Relaxed point defects in Sr3WN4 (C2/c)

Each is one defect in a periodic cell, named by the atoms that it adds and removes. Nearby atoms may have rearranged, and its site needn't be the most stable one. Unless it was free, the lattice is the bulk crystal's, which may come from another functional.

One N vacancy (N23Sr18W6, charge +3), loosely relaxed in r2SCAN+rVV10:
47
Lattice="-1.3852 0 9.7907 -8.9001 -5.1497 0.0046 8.9001 -5.1497 -0.0046" pbc="T T T"
Sr 5.659 -3.773 0.446
Sr 0.353 -3.492 0.828
Sr 2.185 -8.041 1.194
N -1.187 -7.963 1.287
W 5.293 -7.078 1.734
N 0.884 -5.816 1.68
N -6.899 -5.307 1.674
N -1.932 -2.698 1.657
N 3.893 -2.511 1.818
Sr -3.572 -5.038 2.244
N 5.469 -5.349 2.402
Sr 8.379 -5.122 2.356
W -0.41 -6.868 2.578
W -6.255 -6.653 2.795
N -4.657 -2.78 3.008
Sr 2.805 -4.763 3.089
N 1.264 -2.621 3.345
N -1.681 -5.907 3.579
N 0.363 -8.123 3.733
Sr -3.341 -7.975 3.914
Sr -0.936 -3.519 4.022
N -5.285 -6.011 4.297
Sr -6.403 -3.766 4.667
Sr 5.012 -6.454 5.088
N 3.932 -4.209 5.511
Sr -0.403 -6.725 5.808
Sr 1.997 -2.26 5.891
N -1.804 -2.168 6.086
N 0.319 -4.322 6.259
N -2.624 -7.612 6.478
N 3.133 -7.373 6.7
Sr -4.148 -5.471 6.706
W 4.897 -3.582 7.02
W -0.967 -3.369 7.251
Sr -9.761 -5.075 7.488
N -6.662 -4.885 7.462
Sr 2.227 -5.147 7.597
W 2.211 -8.28 8.035
N -5.263 -7.745 7.998
N 0.438 -7.763 8.13
N 5.535 -4.93 8.146
N -2.237 -4.423 8.176
N -0.2 -2.244 8.527
Sr -3.573 -2.194 8.563
Sr -1.759 -6.768 8.977
Sr -7.027 -6.465 9.372
N 3.039 -7.566 9.758

One N vacancy (N23Sr18W6, charge +1), loosely relaxed in r2SCAN+rVV10:
47
Lattice="-1.3852 0 9.7907 -8.9001 -5.1497 0.0046 8.9001 -5.1497 -0.0046" pbc="T T T"
Sr 5.659 -3.863 0.438
N 4.552 -6.214 0.499
Sr 0.281 -3.519 0.882
Sr 2.521 -7.834 0.99
N -1.159 -7.963 1.232
N 0.949 -5.834 1.572
N -1.994 -2.718 1.609
N -6.631 -5.16 1.767
N 3.91 -2.585 1.764
W 5.471 -6.734 2.05
Sr -3.559 -4.856 2.218
Sr -0.343 -10.168 2.396
W -0.366 -6.839 2.484
W -6.154 -6.66 2.771
N 6.009 -5.213 2.977
Sr 2.894 -4.794 2.958
N -4.652 -2.557 3.106
N 1.259 -2.549 3.273
N -1.622 -5.824 3.473
N 0.37 -8.05 3.687
Sr -3.25 -7.961 3.9
Sr -0.932 -3.459 4.055
N -5.173 -6.074 4.264
Sr -6.386 -3.817 4.412
Sr 5.01 -6.457 5.317
N 3.86 -4.178 5.429
Sr -0.428 -6.769 5.761
Sr 1.918 -2.419 5.838
N -1.768 -2.271 6.11
N 0.289 -4.436 6.438
N -2.64 -7.697 6.483
Sr -4.238 -5.47 6.695
N -5.531 -2.685 6.776
N -7.313 -5.207 6.859
W 4.789 -3.611 6.96
W -1.03 -3.443 7.355
Sr -1.05 -0.117 7.361
W -6.969 -3.553 7.555
Sr 2.212 -5.464 7.865
N 5.313 -5.107 7.939
N -5.31 -7.733 7.988
N 0.518 -7.682 8.193
N -2.353 -4.474 8.226
N -0.329 -2.28 8.639
Sr -3.869 -2.342 8.791
Sr -1.769 -6.81 8.921
Sr -7.082 -6.458 9.312

One N vacancy (N23Sr18W6, charge -1, atomic moments summing to 0.8 μB), loosely relaxed in r2SCAN+rVV10:
47
Lattice="-1.3852 0 9.7907 -8.9001 -5.1497 0.0046 8.9001 -5.1497 -0.0046" pbc="T T T"
Sr 5.676 -3.836 0.434
N 4.527 -6.127 0.511
Sr 0.294 -3.43 0.848
Sr 2.554 -7.912 0.976
N -1.141 -7.932 1.214
N 0.944 -5.769 1.427
N -1.973 -2.638 1.587
Sr -3.551 -4.801 1.933
N 3.985 -2.534 1.865
W 5.469 -6.68 2.035
N -6.652 -5.172 1.967
W -0.343 -6.749 2.407
Sr -0.331 -10.106 2.509
W -6.147 -6.695 2.904
Sr 2.877 -4.808 2.932
N 5.985 -5.165 2.98
N -4.638 -2.536 3.075
N 1.293 -2.664 3.307
N -1.63 -5.771 3.396
N 0.501 -7.875 3.608
Sr -3.241 -7.905 3.924
Sr -0.988 -3.434 4.046
Sr -6.355 -3.814 4.401
N -5.263 -6.144 4.463
Sr 4.968 -6.464 5.321
N 3.808 -4.161 5.414
Sr -0.393 -6.867 5.714
Sr 1.851 -2.392 5.918
N -1.88 -2.377 6.147
N 0.247 -4.507 6.358
N -2.666 -7.696 6.516
N -5.597 -2.77 6.647
Sr -4.237 -5.458 6.879
W 4.739 -3.611 6.947
W -1.03 -3.519 7.342
Sr -1.114 -0.157 7.361
Sr 2.19 -5.521 7.843
W -6.859 -3.596 7.78
N 5.242 -5.142 7.877
N -5.372 -7.755 7.992
N 0.581 -7.658 8.132
N -2.297 -4.499 8.341
N -0.197 -2.35 8.528
Sr -3.957 -2.42 8.782
Sr -1.663 -6.843 8.911
N -5.873 -4.231 9.229
Sr -7.08 -6.459 9.45

One N vacancy (N23Sr18W6, charge +2, atomic moments summing to 0.6 μB), loosely relaxed in r2SCAN+rVV10:
47
Lattice="-1.3852 0 9.7907 -8.9001 -5.1497 0.0046 8.9001 -5.1497 -0.0046" pbc="T T T"
N 4.541 -6.309 0.426
Sr 5.656 -3.889 0.441
Sr 0.285 -3.528 0.886
Sr 2.461 -7.822 1.083
N -1.175 -7.963 1.255
N 0.928 -5.833 1.598
N -1.996 -2.739 1.603
N -6.62 -5.165 1.719
N 3.887 -2.607 1.766
W 5.448 -6.775 2.013
Sr -3.556 -4.88 2.224
Sr -0.353 -10.187 2.397
W -0.379 -6.845 2.512
W -6.163 -6.652 2.757
N 5.959 -5.23 2.914
Sr 2.874 -4.783 2.989
N -4.669 -2.577 3.094
N 1.237 -2.509 3.269
N -1.633 -5.841 3.51
N 0.381 -8.056 3.71
Sr -3.259 -7.983 3.883
Sr -0.936 -3.46 4.046
N -5.183 -6.069 4.254
Sr -6.38 -3.821 4.467
Sr 5.006 -6.444 5.281
N 3.858 -4.174 5.435
Sr -0.431 -6.738 5.765
Sr 1.931 -2.392 5.825
N -1.785 -2.263 6.101
N 0.303 -4.405 6.429
N -2.628 -7.69 6.477
Sr -4.151 -5.501 6.616
N 3.287 -7.78 6.77
N -7.255 -5.126 6.919
W 4.8 -3.601 6.957
W -1.032 -3.432 7.339
Sr -1.036 -0.088 7.337
W -6.872 -3.554 7.742
Sr 2.221 -5.438 7.83
N 5.341 -5.086 7.94
N -5.301 -7.723 7.984
N 0.533 -7.712 8.143
N -2.35 -4.484 8.197
N -0.362 -2.257 8.633
Sr -3.767 -2.286 8.781
Sr -1.777 -6.811 8.94
Sr -7.1 -6.544 9.326

One Sr vacancy (N24Sr17W6, charge -2), loosely relaxed in r2SCAN+rVV10:
47
Lattice="-1.3852 0 9.7907 -8.9001 -5.1497 0.0046 8.9001 -5.1497 -0.0046" pbc="T T T"
Sr 5.737 -3.759 0.458
N 4.584 -6.094 0.558
N -0.849 -8.052 0.828
Sr 2.572 -7.887 1.008
Sr 0.191 -3.573 0.952
N 1.076 -5.824 1.586
N -1.963 -2.575 1.67
N -6.649 -5.191 1.903
Sr -3.66 -4.744 1.924
N 3.991 -2.518 1.854
W 5.474 -6.629 2.112
W -0.327 -6.914 2.24
Sr -0.324 -10.231 2.251
W -6.131 -6.678 2.888
N -1.728 -5.852 2.938
N 6.009 -5.076 2.99
Sr 2.991 -4.772 2.956
N 4.21 -7.601 3.139
N 1.29 -2.644 3.313
N 0.258 -8.147 3.485
Sr -3.081 -7.803 4.036
Sr -0.834 -3.83 4.197
N -5.241 -6.069 4.422
Sr -6.516 -3.765 4.478
Sr 5.003 -6.501 5.378
N 3.787 -4.222 5.429
Sr 1.839 -2.382 5.896
N -1.7 -2.243 6.032
N -2.77 -7.694 6.562
N 0.268 -4.349 6.672
N -5.586 -2.693 6.72
N -7.416 -5.173 6.819
Sr -4.338 -5.524 6.946
W 4.687 -3.655 6.975
Sr -1.073 -10.267 7.313
W -1.089 -3.32 7.433
Sr 2.152 -5.597 7.728
W -6.804 -3.686 7.764
N 5.262 -5.175 7.88
N 3.443 -2.677 8.011
N 0.716 -7.739 8.324
N -2.414 -4.385 8.259
Sr -1.474 -6.708 8.533
N -0.539 -2.097 8.752
Sr -3.971 -2.36 8.882
N -5.851 -4.292 9.263
Sr -7.158 -6.511 9.394

One W vacancy (N24Sr18W5, charge -6), loosely relaxed in r2SCAN+rVV10:
47
Lattice="-1.3852 0 9.7907 -8.9001 -5.1497 0.0046 8.9001 -5.1497 -0.0046" pbc="T T T"
N 4.58 -6.19 0.439
Sr 5.599 -3.86 0.372
Sr 2.756 -8.179 0.543
Sr 0.32 -3.482 0.799
N -1.2 -8.008 1.323
N -7 -5.374 1.556
N 0.922 -5.808 1.656
N 3.771 -2.69 1.662
N -1.768 -2.374 1.743
W 5.47 -6.658 2.031
Sr -3.617 -4.769 2.199
Sr -0.446 -10.176 2.515
W -0.355 -6.872 2.539
W -6.289 -6.724 2.638
N 5.843 -5.063 2.902
Sr 2.897 -4.888 2.974
N -4.603 -2.515 3.092
N 1.282 -2.739 3.281
N -1.628 -5.836 3.463
N 0.329 -8.039 3.824
Sr -3.376 -7.816 3.899
N -5.257 -6.038 4.02
Sr -0.906 -3.521 4.04
Sr -6.477 -3.86 4.863
Sr 5.104 -6.451 5.349
N 3.931 -4.179 5.381
Sr 1.977 -2.459 5.802
Sr -0.515 -6.752 5.886
N -1.63 -2.211 6.013
N -2.716 -7.614 6.392
N 0.317 -4.437 6.356
N -7.281 -5.414 6.627
N -5.301 -2.571 6.654
W 4.82 -3.604 6.947
W -0.949 -3.376 7.298
Sr -9.547 -4.995 7.385
Sr -4.86 -5.01 7.362
Sr 2.122 -6.059 7.721
N -5.284 -7.798 8.017
N 5.493 -5.011 7.968
N 0.163 -7.602 8.187
N -2.233 -4.384 8.232
N -0.253 -2.273 8.612
Sr -3.93 -2.4 8.796
Sr -1.947 -6.796 8.934
Sr -6.991 -6.35 9.194
N -5.464 -4.415 9.706

One W vacancy (N24Sr18W5, charge -5, atomic moments summing to 0.7 μB), loosely relaxed in r2SCAN+rVV10:
47
Lattice="-1.3852 0 9.7907 -8.9001 -5.1497 0.0046 8.9001 -5.1497 -0.0046" pbc="T T T"
N 4.563 -6.193 0.448
Sr 5.577 -3.857 0.375
Sr 2.749 -8.182 0.569
Sr 0.35 -3.449 0.789
N -1.211 -8.004 1.315
N 0.897 -5.795 1.63
N -6.977 -5.353 1.611
N 3.766 -2.677 1.689
N -1.779 -2.383 1.722
W 5.463 -6.665 2.031
Sr -3.587 -4.794 2.166
Sr -0.46 -10.171 2.501
W -0.36 -6.872 2.532
W -6.284 -6.72 2.682
N 5.831 -5.08 2.923
Sr 2.877 -4.892 2.984
N -4.599 -2.543 3.087
N 1.279 -2.723 3.324
N -1.628 -5.857 3.48
N 0.353 -8.038 3.803
Sr -3.377 -7.83 3.906
Sr -0.919 -3.53 4.02
N -5.263 -6.052 4.083
Sr -6.386 -3.803 4.722
Sr 5.098 -6.45 5.359
N 3.881 -4.165 5.393
Sr 1.969 -2.42 5.846
Sr -0.513 -6.762 5.865
N -1.595 -2.181 5.99
N -2.704 -7.66 6.4
N 0.332 -4.434 6.36
N -7.296 -5.335 6.62
N -5.312 -2.642 6.612
W 4.789 -3.602 6.949
Sr -4.74 -5.034 7.345
W -0.931 -3.354 7.281
Sr -0.786 -10.12 7.436
Sr 2.119 -6.136 7.708
N -5.289 -7.746 8.009
N 5.425 -5.033 7.961
N 0.159 -7.718 8.166
N -2.213 -4.357 8.226
N -0.219 -2.235 8.576
Sr -3.947 -2.419 8.82
Sr -1.9 -6.782 8.943
Sr -6.98 -6.328 9.259
N -5.454 -4.412 9.673

One interstitial N atom (N25Sr18W6, charge +1, atomic moments summing to 1.3 μB), loosely relaxed in r2SCAN+rVV10:
49
Lattice="-1.3852 0 9.7907 -8.9001 -5.1497 0.0046 8.9001 -5.1497 -0.0046" pbc="T T T"
Sr 5.619 -3.881 0.384
N 4.523 -6.161 0.515
N -7.727 -5.003 0.512
Sr 0.276 -3.541 0.816
Sr 2.559 -7.815 0.942
N -1.282 -7.93 1.284
N 0.91 -5.859 1.513
N -6.996 -5.35 1.5
N -1.936 -2.568 1.64
N 3.847 -2.593 1.767
Sr -3.47 -4.798 1.924
W 5.428 -6.701 2.059
Sr -0.587 -10.122 2.544
W -0.387 -6.833 2.48
W -6.254 -6.719 2.719
N 5.856 -5.162 3.015
Sr 2.871 -4.861 2.988
N -4.67 -2.606 3.066
N 1.313 -2.691 3.296
N -1.635 -5.803 3.446
N 0.388 -8.053 3.669
Sr -3.314 -7.863 3.878
Sr -0.966 -3.497 4.061
N -5.315 -6.035 4.157
Sr -6.387 -3.775 4.541
Sr 5.031 -6.454 5.352
N 3.851 -4.159 5.408
Sr -0.414 -6.854 5.774
Sr 1.889 -2.394 5.864
N -1.748 -2.276 6.142
N 0.258 -4.502 6.311
N -2.675 -7.632 6.452
N 3.285 -7.762 6.719
N -7.337 -5.132 6.798
Sr -4.229 -5.477 6.853
W 4.806 -3.615 6.927
W -1.002 -3.517 7.315
Sr -0.985 -0.181 7.615
Sr 2.179 -5.491 7.782
W -6.841 -3.61 7.752
N 5.328 -5.108 7.918
N -5.287 -7.743 7.953
N 0.592 -7.651 8.17
N -2.306 -4.513 8.271
N -0.147 -2.468 8.577
Sr -3.949 -2.398 8.806
Sr -1.712 -6.877 8.95
Sr -6.974 -6.513 9.228
N -5.934 -4.176 9.296

One interstitial N atom (N25Sr18W6, charge +3), loosely relaxed in r2SCAN+rVV10:
49
Lattice="-1.3852 0 9.7907 -8.9001 -5.1497 0.0046 8.9001 -5.1497 -0.0046" pbc="T T T"
Sr 5.686 -3.908 0.351
N 4.54 -6.191 0.538
Sr 2.585 -7.954 0.993
N -7.452 -5.771 1.024
Sr 0.145 -3.731 1.054
N -1.296 -7.928 1.367
N 0.966 -6.003 1.496
N 3.754 -2.758 1.616
N -1.943 -2.588 1.731
Sr -3.481 -4.792 2.041
W 5.433 -6.701 2.105
W 2.521 -1.698 2.43
W -0.347 -6.852 2.543
Sr -0.578 -10.112 2.563
Sr 2.915 -4.932 2.927
N 5.879 -5.156 3.042
N -4.689 -2.559 3.125
N 1.301 -2.788 3.263
N -1.511 -5.686 3.484
N -5.432 -5.899 3.699
N 0.368 -8.056 3.779
Sr -3.305 -7.851 3.796
Sr -1.008 -3.359 4.188
Sr -6.379 -3.768 4.578
N 3.913 -4.052 5.34
Sr 4.971 -6.406 5.383
Sr 2.052 -2.326 5.696
Sr -0.345 -6.631 5.813
N -1.791 -2.219 6.311
N -2.499 -7.692 6.443
N 0.375 -4.181 6.664
N 3.299 -7.753 6.784
N -7.272 -5.168 6.82
Sr -4.119 -5.374 6.944
W 4.873 -3.558 6.874
Sr -1.022 -10.073 7.289
W -0.975 -3.271 7.547
W -6.812 -3.639 7.787
N -5.122 -7.615 7.908
Sr 2.264 -5.516 7.908
N 5.288 -5.08 7.856
N 0.558 -7.763 8.196
N -2.203 -4.412 8.345
Sr -3.933 -2.321 8.87
Sr -1.683 -6.872 9.031
Sr -6.851 -6.548 9.095
N -0.386 -2.084 9.077
N -5.916 -4.234 9.332
N -0.574 -0.891 9.682

One interstitial N atom (N25Sr18W6, charge -1), loosely relaxed in r2SCAN+rVV10:
49
Lattice="-1.3852 0 9.7907 -8.9001 -5.1497 0.0046 8.9001 -5.1497 -0.0046" pbc="T T T"
Sr 5.636 -3.829 0.407
N 4.517 -6.127 0.506
Sr 2.57 -7.889 0.926
Sr 0.295 -3.426 0.993
N -1.197 -7.916 1.177
N 0.922 -5.852 1.404
N -2.032 -2.675 1.549
N 3.865 -2.589 1.735
N -6.532 -5.136 1.777
Sr -3.621 -4.814 1.893
W 5.456 -6.696 2.031
Sr -0.34 -10.132 2.399
W -0.373 -6.789 2.404
W -6.212 -6.668 2.804
Sr 2.918 -4.848 2.872
N 6.003 -5.19 2.984
N -4.655 -2.546 3.077
N 0.735 -1.807 3.295
N -1.642 -5.763 3.363
N 1.432 -3.097 3.355
N 0.4 -7.952 3.645
Sr -3.283 -7.902 3.855
Sr -1.041 -3.398 4.04
N -5.215 -6.131 4.268
Sr -6.413 -3.859 4.4
Sr 4.95 -6.462 5.303
N 3.881 -4.179 5.405
Sr -0.419 -6.753 5.717
Sr 1.853 -2.452 5.796
N -1.862 -2.321 6.14
N -2.652 -7.661 6.454
N 0.245 -4.456 6.533
N 3.216 -7.743 6.632
N -7.378 -5.149 6.735
Sr -4.302 -5.491 6.819
W 4.786 -3.608 6.932
Sr -1.049 -0.128 7.287
W -1.089 -3.445 7.406
W -6.875 -3.628 7.671
Sr 2.194 -5.504 7.84
N -5.342 -7.742 7.945
N 5.305 -5.11 7.903
N 0.544 -7.707 8.142
N -2.404 -4.487 8.259
N -0.414 -2.231 8.658
Sr -3.969 -2.407 8.778
Sr -1.674 -6.778 8.913
N -5.924 -4.181 9.184
Sr -7.093 -6.468 9.321

One interstitial N atom (N25Sr18W6, charge -3), loosely relaxed in r2SCAN+rVV10:
49
Lattice="-1.3852 0 9.7907 -8.9001 -5.1497 0.0046 8.9001 -5.1497 -0.0046" pbc="T T T"
N 4.545 -6.165 0.546
Sr 5.687 -3.895 0.515
Sr 0.187 -3.734 0.744
Sr 2.608 -8.028 1.065
N -1.091 -8.227 1.527
Sr -3.168 -5.027 1.455
N 3.958 -2.508 1.67
N 1.027 -6.062 1.769
N -6.9 -5.237 1.845
N -1.904 -2.536 1.775
W 5.427 -6.685 2.125
W -0.295 -7.034 2.714
W -6.217 -6.729 2.722
Sr -0.443 -0.095 2.893
N 5.861 -5.13 3.033
Sr 2.911 -4.885 3.048
N 4.176 -7.595 3.18
N 1.302 -2.776 3.201
N -1.594 -5.943 3.529
Sr -0.981 -3.581 3.925
Sr -3.357 -7.828 3.974
N 0.352 -8.124 4.085
N -5.356 -6.208 4.281
Sr -6.261 -3.874 4.562
Sr 5.171 -6.584 5.454
N 3.874 -4.24 5.456
N -0.877 -1.624 5.633
Sr 1.888 -2.301 5.769
Sr -0.552 -6.592 5.941
N 0.273 -4.294 6.537
N -2.721 -7.661 6.619
N -2.783 -3.538 6.594
N 3.143 -7.57 6.772
N -7.274 -5.095 6.823
W -1.056 -2.977 6.929
W 4.713 -3.641 7.011
Sr -0.989 -10.04 7.284
Sr -4.176 -5.43 7.348
W -6.876 -3.553 7.762
Sr 2.186 -5.437 7.871
N 5.338 -5.133 7.924
N 3.399 -2.774 8.058
N 0.438 -7.766 8.212
N -0.833 -2.102 8.586
Sr -3.839 -2.433 8.875
Sr -1.767 -7.065 9.24
Sr -7.301 -6.483 9.258
N -6.015 -4.163 9.298
N -2.961 -5.05 9.467

One interstitial N atom (N25Sr18W6, charge +2, atomic moments summing to 0.7 μB), loosely relaxed in r2SCAN+rVV10:
49
Lattice="-1.3852 0 9.7907 -8.9001 -5.1497 0.0046 8.9001 -5.1497 -0.0046" pbc="T T T"
Sr 5.664 -3.895 0.35
N 4.538 -6.19 0.541
Sr 2.581 -7.979 0.982
Sr 0.16 -3.681 1.039
N -7.362 -5.805 1.092
N -1.298 -7.907 1.324
N 0.969 -5.992 1.488
N 3.763 -2.771 1.63
N -1.958 -2.605 1.729
Sr -3.488 -4.801 2.039
W 5.429 -6.707 2.106
Sr -0.558 -10.127 2.455
W -0.35 -6.851 2.52
W 2.532 -1.7 2.461
Sr 2.909 -4.92 2.919
N 5.895 -5.168 3.042
N -4.702 -2.561 3.12
N 1.319 -2.826 3.29
N -1.517 -5.704 3.479
N 0.37 -8.07 3.738
N -5.399 -5.92 3.745
Sr -3.312 -7.859 3.805
Sr -0.987 -3.381 4.201
Sr -6.383 -3.79 4.565
Sr 4.984 -6.405 5.375
N 3.923 -4.062 5.352
Sr 2.047 -2.334 5.714
Sr -0.349 -6.65 5.802
N -1.794 -2.227 6.303
N -2.524 -7.653 6.459
N 0.363 -4.207 6.665
N 3.303 -7.738 6.764
N -7.276 -5.144 6.789
W 4.867 -3.551 6.889
Sr -4.129 -5.378 6.965
Sr -1.023 -10.139 7.369
W -0.974 -3.26 7.565
W -6.807 -3.626 7.769
N -5.162 -7.63 7.913
Sr 2.257 -5.509 7.902
N 5.283 -5.072 7.874
N 0.578 -7.733 8.19
N -2.22 -4.407 8.362
Sr -3.923 -2.323 8.872
Sr -1.659 -6.834 9.012
N -0.448 -2.047 9.033
Sr -6.915 -6.533 9.116
N -5.902 -4.223 9.304
N -0.557 -0.823 9.71

One interstitial N atom (N25Sr18W6, charge -2, atomic moments summing to 0.7 μB), loosely relaxed in r2SCAN+rVV10:
49
Lattice="-1.3852 0 9.7907 -8.9001 -5.1497 0.0046 8.9001 -5.1497 -0.0046" pbc="T T T"
Sr 5.671 -3.895 0.509
N 4.542 -6.177 0.569
Sr 0.254 -3.622 0.822
Sr 2.608 -7.989 1.063
N -1.098 -8.156 1.418
Sr -3.2 -4.993 1.476
N 1.002 -5.989 1.703
N 3.996 -2.462 1.708
N -1.905 -2.549 1.771
N -6.852 -5.205 1.903
W 5.437 -6.686 2.145
W -0.312 -6.982 2.633
W -6.179 -6.705 2.773
Sr -0.426 -0.049 2.812
N 5.885 -5.122 3.024
Sr 2.93 -4.889 3.054
N 1.335 -2.765 3.217
N -4.701 -2.46 3.208
N -1.606 -5.898 3.462
Sr -0.958 -3.553 3.937
N 0.335 -8.096 3.984
Sr -3.322 -7.847 3.973
N -5.333 -6.204 4.355
Sr -6.309 -3.859 4.533
Sr 5.173 -6.632 5.502
N 3.874 -4.268 5.461
N -0.973 -1.704 5.696
Sr 1.864 -2.349 5.794
Sr -0.533 -6.647 5.898
N -2.717 -7.68 6.606
N 0.25 -4.35 6.557
N 3.12 -7.594 6.765
N -7.28 -5.116 6.815
N -2.792 -3.629 6.827
W 4.724 -3.67 7.008
W -1.052 -3.033 7.016
Sr -4.327 -5.508 7.162
Sr -0.994 -10.088 7.305
W -6.895 -3.572 7.76
Sr 2.181 -5.449 7.868
N 5.339 -5.153 7.939
N 3.431 -2.758 8.048
N 0.432 -7.773 8.209
N -0.741 -2.117 8.633
Sr -3.897 -2.438 8.894
Sr -1.742 -7.028 9.136
Sr -7.264 -6.484 9.287
N -6.036 -4.164 9.307
N -2.964 -4.944 9.363

One interstitial Sr atom (N24Sr19W6, charge +2), loosely relaxed in r2SCAN+rVV10:
49
Lattice="-1.3852 0 9.7907 -8.9001 -5.1497 0.0046 8.9001 -5.1497 -0.0046" pbc="T T T"
N 4.56 -6.035 0.595
Sr 5.698 -3.723 0.58
Sr 0.343 -3.418 0.856
Sr 2.63 -7.832 1.035
N -0.892 -8.178 1.228
N 0.95 -5.827 1.617
N -1.812 -2.37 1.637
N 3.851 -2.477 1.745
N -6.972 -5.194 1.752
Sr -3.614 -4.781 1.951
W 5.508 -6.596 2.113
W -0.324 -6.91 2.502
W -6.262 -6.617 2.766
Sr -0.447 -10.246 2.993
Sr 2.913 -4.751 2.951
N 5.906 -5.09 3.134
N -4.556 -2.561 3.093
N -1.705 -5.881 3.249
N 1.284 -2.632 3.343
N 0.333 -7.991 3.882
Sr -3.366 -7.777 3.983
Sr -0.958 -3.576 3.957
N -5.286 -6.008 4.24
Sr -6.339 -3.729 4.504
Sr 4.937 -6.46 5.371
N 3.949 -4.148 5.581
Sr 2.014 -2.42 5.842
Sr -0.359 -6.669 5.867
N -1.719 -2.264 5.9
N -2.639 -7.495 6.493
Sr -9.788 -5.156 6.612
N 0.33 -4.354 6.628
N -7.212 -5.113 6.705
N 3.049 -7.549 6.786
Sr -4.277 -5.418 6.869
W 4.932 -3.545 7.057
W -1.051 -3.272 7.325
W -6.919 -3.618 7.768
Sr 2.3 -5.328 7.9
N 5.647 -4.999 8.016
N -5.205 -7.738 8.099
N -2.349 -4.288 8.242
N 0.283 -8.088 8.295
N -0.452 -1.959 8.533
Sr -3.985 -2.299 8.849
Sr -1.693 -6.62 8.972
Sr -7.026 -6.489 9.26
N -5.922 -4.149 9.255
Sr -1.194 -10.012 9.641

One interstitial Sr atom (N24Sr19W6, charge +1, atomic moments summing to 0.3 μB), loosely relaxed in r2SCAN+rVV10:
49
Lattice="-1.3852 0 9.7907 -8.9001 -5.1497 0.0046 8.9001 -5.1497 -0.0046" pbc="T T T"
N 4.539 -6.053 0.549
Sr 5.695 -3.733 0.562
Sr 0.315 -3.399 0.883
Sr 2.597 -7.852 1.063
N -0.914 -8.114 1.199
N 0.955 -5.768 1.484
N -1.864 -2.405 1.641
N -6.968 -5.226 1.744
N 3.881 -2.473 1.753
Sr -3.578 -4.754 1.96
W 5.47 -6.599 2.085
W -0.299 -6.816 2.427
W -6.249 -6.634 2.771
Sr 2.9 -4.77 2.929
Sr -0.476 -10.159 2.978
N 5.862 -5.07 3.059
N -4.602 -2.537 3.093
N -1.656 -5.821 3.28
N 1.328 -2.688 3.333
N 0.497 -7.823 3.763
Sr -3.346 -7.774 3.969
Sr -0.96 -3.501 4.017
N -5.274 -6.025 4.25
Sr -6.348 -3.764 4.54
Sr 4.935 -6.43 5.344
N 3.943 -4.133 5.564
Sr -0.361 -6.722 5.797
Sr 1.997 -2.42 5.844
N -1.86 -2.386 6.007
N -2.673 -7.459 6.494
N 0.283 -4.407 6.608
Sr -0.827 -0.089 6.653
N 3.088 -7.563 6.803
N -7.142 -5.138 6.783
Sr -4.262 -5.404 6.874
W 4.92 -3.538 7.049
W -1.076 -3.34 7.386
W -6.883 -3.619 7.807
Sr 2.271 -5.347 7.897
N 5.631 -4.981 8.027
N -5.236 -7.753 8.085
N 0.31 -8.097 8.299
N -2.355 -4.326 8.351
N -0.429 -2.005 8.554
Sr -3.976 -2.298 8.83
Sr -1.666 -6.643 8.932
Sr -7.017 -6.48 9.282
N -5.906 -4.132 9.312
Sr -1.224 -10.035 9.65

One interstitial W atom (N24Sr18W7, charge +6), loosely relaxed in r2SCAN+rVV10:
49
Lattice="-1.3852 0 9.7907 -8.9001 -5.1497 0.0046 8.9001 -5.1497 -0.0046" pbc="T T T"
N -1.2 -7.55 0.427
N 4.566 -6.214 0.609
Sr 5.652 -3.86 0.654
Sr 0.239 -3.517 1.049
Sr 2.553 -7.863 1.099
N 1.034 -5.917 1.514
N -1.874 -5.262 1.684
N 3.733 -2.633 1.826
N -1.833 -2.237 1.85
W -0.576 -6.692 1.938
N -6.789 -5.211 1.916
W 5.405 -6.622 2.229
Sr -4.108 -4.658 2.354
Sr 8.419 -5.206 2.511
W -6.284 -6.729 2.89
Sr 2.876 -4.841 2.985
N 5.757 -5.031 3.089
N 4.139 -7.602 3.293
N -0.504 -7.844 3.411
N 1.158 -2.618 3.478
Sr -1.089 -3.534 4.022
Sr -3.265 -7.965 4.068
N -5.24 -6.062 4.319
Sr -6.556 -3.871 4.483
Sr 4.956 -6.343 5.469
Sr -0.043 -7.148 5.67
N 3.887 -3.915 5.899
Sr 1.866 -2.44 5.94
N -1.973 -2.62 6.2
Sr -4.093 -5.261 6.376
N -2.221 -8.081 6.503
N 0.037 -4.825 6.676
N -5.465 -2.813 6.766
N -7.246 -5.197 6.882
W -3.847 -8.599 7.262
Sr -1.019 -0.207 7.408
W -1.182 -3.667 7.478
W -6.513 -3.842 7.883
Sr 2.359 -5.638 7.951
N 5.318 -5.02 8.162
N 1.039 -7.88 8.384
N -4.532 -7.083 8.387
Sr -1.085 -6.844 8.508
N -2.556 -4.717 8.58
N -0.391 -2.475 8.62
Sr -3.794 -2.232 9.063
N -5.367 -4.586 9.418
Sr -7.172 -6.587 9.474
W -3.799 -5.692 9.587
